Relaxed structures: Fm-3m Cu(111) on Pna21 BeSiN2(100)

15 cells of Cu(111) on 3 of BeSiN2(100), with [01-1] along [01-1]; the film is strained by −0.1% and −2.7% in the plane and +1.0% along its normal. The learned potential PET-MAD placed the film on the substrate, for up to three pairs of terminations. DFT then relaxed up to 6 Å on each side of the interface, with the rest of the substrate held and the rest of the film rigid, and the same atoms of each slab alone.

The interface (Be42Cu90N84Si42), relaxed in r2SCAN+rVV10:
258
Lattice="4.6722 5.7387 0 -9.3444 5.7387 0 0 0 40.96" pbc="T T F"
N 0.602 2.176 6.537
N -4.043 5.062 6.511
N 0.629 5.062 6.511
N -4.071 7.915 6.537
N 0.602 7.915 6.537
N -4.043 10.801 6.511
Si -2.449 2.17 6.745
Be -7.171 5.041 6.733
Be -2.498 5.041 6.733
Be 2.174 5.041 6.733
Si -7.122 7.908 6.745
Si -2.449 7.908 6.745
Be 0.018 0.682 7.154
N -1.71 3.613 7.174
Si -4.623 3.678 7.212
Si 0.049 3.678 7.212
Be -4.654 6.421 7.154
Be 0.018 6.421 7.154
N -6.382 9.351 7.174
Si -4.623 9.417 7.212
N -1.709 9.351 7.174
N -6.419 6.473 7.305
N -1.747 6.473 7.305
N 2.925 6.473 7.305
N -4.114 3.598 8.941
N 0.558 3.598 8.941
N -4.114 9.337 8.941
Si -7.014 6.448 8.991
Si -2.342 6.448 8.991
Si 2.331 6.448 8.991
N -8.738 6.454 9.022
N -4.066 6.454 9.022
N 0.606 6.454 9.022
Be -2.369 3.599 9.051
Be 2.303 3.599 9.051
Be -2.369 9.338 9.051
N -1.766 2.142 9.784
Be 0.014 2.16 9.768
N -6.407 5.03 9.761
Si -4.65 5.018 9.786
N -1.735 5.03 9.761
Si 0.022 5.018 9.786
N 2.937 5.03 9.761
N -6.438 7.88 9.784
Be -4.658 7.899 9.768
N -1.766 7.88 9.784
Be 0.014 7.899 9.768
Si -4.65 10.757 9.786
Si -2.333 2.152 11.432
Be -7.007 5.02 11.444
N -4.108 5.003 11.432
Be -2.335 5.02 11.444
N 0.564 5.003 11.432
Be 2.338 5.02 11.444
Si -7.005 7.891 11.432
Si -2.333 7.89 11.432
N -4.108 10.742 11.432
N 0.59 2.169 11.46
N -4.082 7.908 11.46
N 0.59 7.908 11.46
N -1.746 3.57 12.248
N -6.418 9.309 12.248
N -1.746 9.309 12.248
Be 0.002 0.719 12.264
Si -4.669 3.587 12.276
Si 0.003 3.587 12.276
N -6.444 6.474 12.276
Be -4.671 6.457 12.264
N -1.772 6.474 12.276
Be 0.001 6.457 12.264
N 2.9 6.474 12.276
Si -4.669 9.326 12.276
N -4.108 3.605 13.916
Be -2.335 3.588 13.928
N 0.564 3.605 13.916
Be 2.338 3.588 13.928
N -8.754 6.439 13.945
N -4.082 6.439 13.945
N 0.59 6.439 13.945
Si -7.005 6.456 13.917
Si -2.333 6.456 13.917
Si 2.339 6.456 13.917
N -4.108 9.344 13.916
Be -2.335 9.327 13.928
Be 0.002 2.151 14.749
N -6.418 5.038 14.732
N -1.746 5.038 14.732
N 2.926 5.038 14.732
Be -4.671 7.889 14.749
Be 0.002 7.889 14.749
N -1.772 2.134 14.761
Si -4.669 5.021 14.76
Si 0.003 5.021 14.76
N -6.444 7.873 14.761
N -1.772 7.873 14.761
Si -4.669 10.76 14.76
Si -2.333 2.152 16.401
N 0.59 2.169 16.43
Be -7.007 5.02 16.413
N -4.108 5.003 16.401
Be -2.335 5.02 16.413
N 0.564 5.003 16.401
Be 2.338 5.02 16.413
Si -7.005 7.891 16.401
N -4.082 7.908 16.43
Si -2.333 7.89 16.401
N 0.59 7.908 16.43
N -4.108 10.742 16.401
Be 0.002 0.719 17.233
Si -4.669 3.587 17.245
N -1.746 3.57 17.217
Si 0.003 3.587 17.245
N -6.444 6.474 17.246
Be -4.671 6.457 17.233
N -1.772 6.474 17.246
Be 0.001 6.457 17.233
N 2.9 6.474 17.246
N -6.418 9.309 17.217
Si -4.669 9.326 17.245
N -1.746 9.309 17.217
N -4.102 3.601 18.884
Be -2.33 3.583 18.912
N 0.57 3.598 18.882
Be 2.344 3.584 18.907
N -8.752 6.445 18.909
N -4.08 6.443 18.913
N 0.59 6.443 18.91
Si -6.999 6.461 18.89
Si -2.328 6.459 18.892
Si 2.342 6.462 18.89
N -4.102 9.335 18.882
Be -2.328 9.32 18.91
N -1.768 2.131 19.746
Be -0.007 2.162 19.7
N -6.411 5.039 19.692
Si -4.667 5.017 19.715
N -1.741 5.035 19.699
Si 0.002 5.013 19.708
N 2.932 5.04 19.686
N -6.443 7.872 19.743
Be -4.675 7.896 19.709
N -1.774 7.869 19.741
Be -0.005 7.902 19.705
Si -4.669 10.753 19.701
N 0.592 5.024 21.346
N -4.088 10.769 21.339
Si -2.313 2.132 21.425
N 0.603 2.186 21.41
Be -6.996 5.048 21.409
N -4.084 5.034 21.363
Be -2.312 5.053 21.432
Be 2.351 5.055 21.404
Si -6.993 7.875 21.416
N -4.071 7.916 21.418
Si -2.315 7.867 21.421
N 0.61 7.926 21.393
Be -0.084 0.734 21.939
Be -0.066 6.468 21.945
Be -4.77 6.471 21.986
N -1.717 3.586 22.145
N 2.939 3.611 22.102
N -1.726 9.338 22.098
Si -4.67 3.626 22.243
N -6.412 6.473 22.239
N -1.695 6.471 22.23
N 2.944 6.46 22.245
Si -4.669 9.371 22.24
Si 0.017 3.628 22.253
Cu 2.618 4.137 24.105
Cu -7.384 5.865 24.064
Cu 1.705 6.539 24.089
Cu -0.579 0.422 24.221
Cu -1.488 2.819 24.227
Cu -2.417 5.049 24.171
Cu -0.866 6.883 24.161
Cu -5.776 7.618 24.249
Cu -1.788 9.253 24.175
Cu 0.95 2.368 24.273
Cu -4.847 5.35 24.33
Cu -3.35 7.316 24.292
Cu -3.969 3.105 24.363
Cu 0.175 4.641 24.369
Cu -4.224 9.625 24.414
Cu -8.509 6.608 26.225
Cu 0.53 7.347 26.236
Cu -1.662 1.305 26.27
Cu -2.585 3.582 26.329
Cu 1.515 5.106 26.292
Cu -1.045 5.488 26.305
Cu -3.513 5.87 26.32
Cu -6.022 6.246 26.308
Cu -1.953 7.793 26.282
Cu -6.948 8.541 26.283
Cu -2.861 10.088 26.317
Cu -5.422 10.472 26.326
Cu -0.109 3.189 26.361
Cu -5.103 3.947 26.369
Cu -4.464 8.154 26.357
Cu -0.318 1.759 28.371
Cu -2.826 2.149 28.363
Cu 1.238 3.685 28.369
Cu -1.254 4.067 28.401
Cu -3.749 4.448 28.382
Cu -6.24 4.838 28.406
Cu 2.79 5.611 28.382
Cu 0.302 5.973 28.36
Cu -2.193 6.368 28.374
Cu -4.686 6.736 28.39
Cu -7.189 7.127 28.354
Cu -0.623 8.258 28.373
Cu -3.124 8.659 28.379
Cu -5.619 9.039 28.386
Cu -4.062 10.954 28.359
Cu -0.537 0.335 30.442
Cu 1.02 2.247 30.442
Cu -1.471 2.63 30.442
Cu -3.963 3.013 30.442
Cu 2.578 4.16 30.442
Cu 0.086 4.543 30.442
Cu -2.406 4.926 30.442
Cu -4.898 5.308 30.442
Cu -7.389 5.691 30.442
Cu 1.643 6.456 30.442
Cu -0.848 6.838 30.442
Cu -3.34 7.221 30.442
Cu -5.832 7.604 30.442
Cu -1.783 9.134 30.442
Cu -4.275 9.517 30.442
Cu -1.673 1.218 32.492
Cu -0.116 3.13 32.492
Cu -2.608 3.513 32.492
Cu -5.099 3.896 32.492
Cu 1.442 5.043 32.492
Cu -1.05 5.426 32.492
Cu -3.542 5.808 32.492
Cu -6.034 6.191 32.492
Cu -8.526 6.574 32.492
Cu 0.507 7.339 32.492
Cu -1.985 7.721 32.492
Cu -4.477 8.104 32.492
Cu -6.968 8.487 32.492
Cu -2.919 10.017 32.492
Cu -5.411 10.399 32.492
Cu -0.323 1.709 34.54
Cu -2.815 2.091 34.54
Cu 1.234 3.622 34.54
Cu -1.258 4.004 34.54
Cu -3.75 4.387 34.54
Cu -6.241 4.769 34.54
Cu 2.791 5.535 34.54
Cu 0.3 5.917 34.54
Cu -2.192 6.3 34.54
Cu -4.684 6.682 34.54
Cu -7.176 7.065 34.54
Cu -0.635 8.213 34.54
Cu -3.127 8.595 34.54
Cu -5.618 8.978 34.54
Cu -4.061 10.891 34.54

The strained slab of Fm-3m Cu(111) alone (Cu90), relaxed in r2SCAN+rVV10:
90
Lattice="4.6722 5.7387 0 -9.3444 5.7387 0 0 0 24" pbc="T T F"
Cu -0.492 0.407 6.84
Cu 1.065 2.32 6.841
Cu -1.426 2.703 6.842
Cu -3.918 3.086 6.841
Cu 2.623 4.233 6.841
Cu 0.132 4.616 6.841
Cu -2.361 4.999 6.841
Cu -4.852 5.381 6.841
Cu -7.344 5.764 6.84
Cu 1.689 6.529 6.84
Cu -0.803 6.911 6.84
Cu -3.295 7.294 6.841
Cu -5.787 7.676 6.841
Cu -1.738 9.207 6.841
Cu -4.23 9.59 6.842
Cu -1.628 1.266 8.898
Cu -0.07 3.179 8.899
Cu -2.563 3.561 8.899
Cu -5.054 3.943 8.899
Cu 1.487 5.092 8.898
Cu -1.005 5.474 8.898
Cu -3.497 5.857 8.898
Cu -5.989 6.239 8.898
Cu -8.481 6.621 8.897
Cu 0.552 7.386 8.897
Cu -1.94 7.769 8.898
Cu -4.432 8.152 8.898
Cu -6.923 8.534 8.898
Cu -2.874 10.065 8.898
Cu -5.366 10.448 8.898
Cu -0.298 1.76 10.965
Cu -2.79 2.142 10.965
Cu 1.26 3.673 10.966
Cu -1.233 4.055 10.966
Cu -3.724 4.438 10.966
Cu -6.216 4.821 10.966
Cu 2.817 5.586 10.966
Cu 0.325 5.968 10.965
Cu -2.167 6.351 10.965
Cu -4.659 6.734 10.965
Cu -7.151 7.116 10.965
Cu -0.61 8.264 10.965
Cu -3.101 8.646 10.965
Cu -5.593 9.029 10.966
Cu -4.036 10.942 10.965
Cu -0.492 0.322 13.026
Cu 1.066 2.235 13.026
Cu -1.426 2.618 13.026
Cu -3.918 3.001 13.026
Cu 2.623 4.148 13.026
Cu 0.131 4.531 13.026
Cu -2.361 4.913 13.026
Cu -4.852 5.296 13.026
Cu -7.344 5.678 13.026
Cu 1.689 6.444 13.026
Cu -0.803 6.826 13.026
Cu -3.295 7.209 13.026
Cu -5.787 7.591 13.026
Cu -1.738 9.122 13.026
Cu -4.229 9.504 13.026
Cu -1.628 1.205 15.075
Cu -0.071 3.118 15.075
Cu -2.563 3.501 15.075
Cu -5.054 3.883 15.075
Cu 1.487 5.031 15.075
Cu -1.005 5.414 15.075
Cu -3.497 5.796 15.075
Cu -5.989 6.179 15.075
Cu -8.481 6.562 15.075
Cu 0.552 7.327 15.075
Cu -1.94 7.709 15.075
Cu -4.431 8.092 15.075
Cu -6.923 8.475 15.075
Cu -2.874 10.005 15.075
Cu -5.366 10.387 15.075
Cu -0.278 1.697 17.123
Cu -2.77 2.079 17.123
Cu 1.279 3.609 17.123
Cu -1.213 3.992 17.123
Cu -3.704 4.375 17.123
Cu -6.196 4.757 17.123
Cu 2.837 5.522 17.123
Cu 0.345 5.905 17.123
Cu -2.147 6.288 17.123
Cu -4.639 6.67 17.123
Cu -7.131 7.053 17.123
Cu -0.59 8.2 17.123
Cu -3.082 8.583 17.123
Cu -5.573 8.966 17.123
Cu -4.016 10.879 17.123
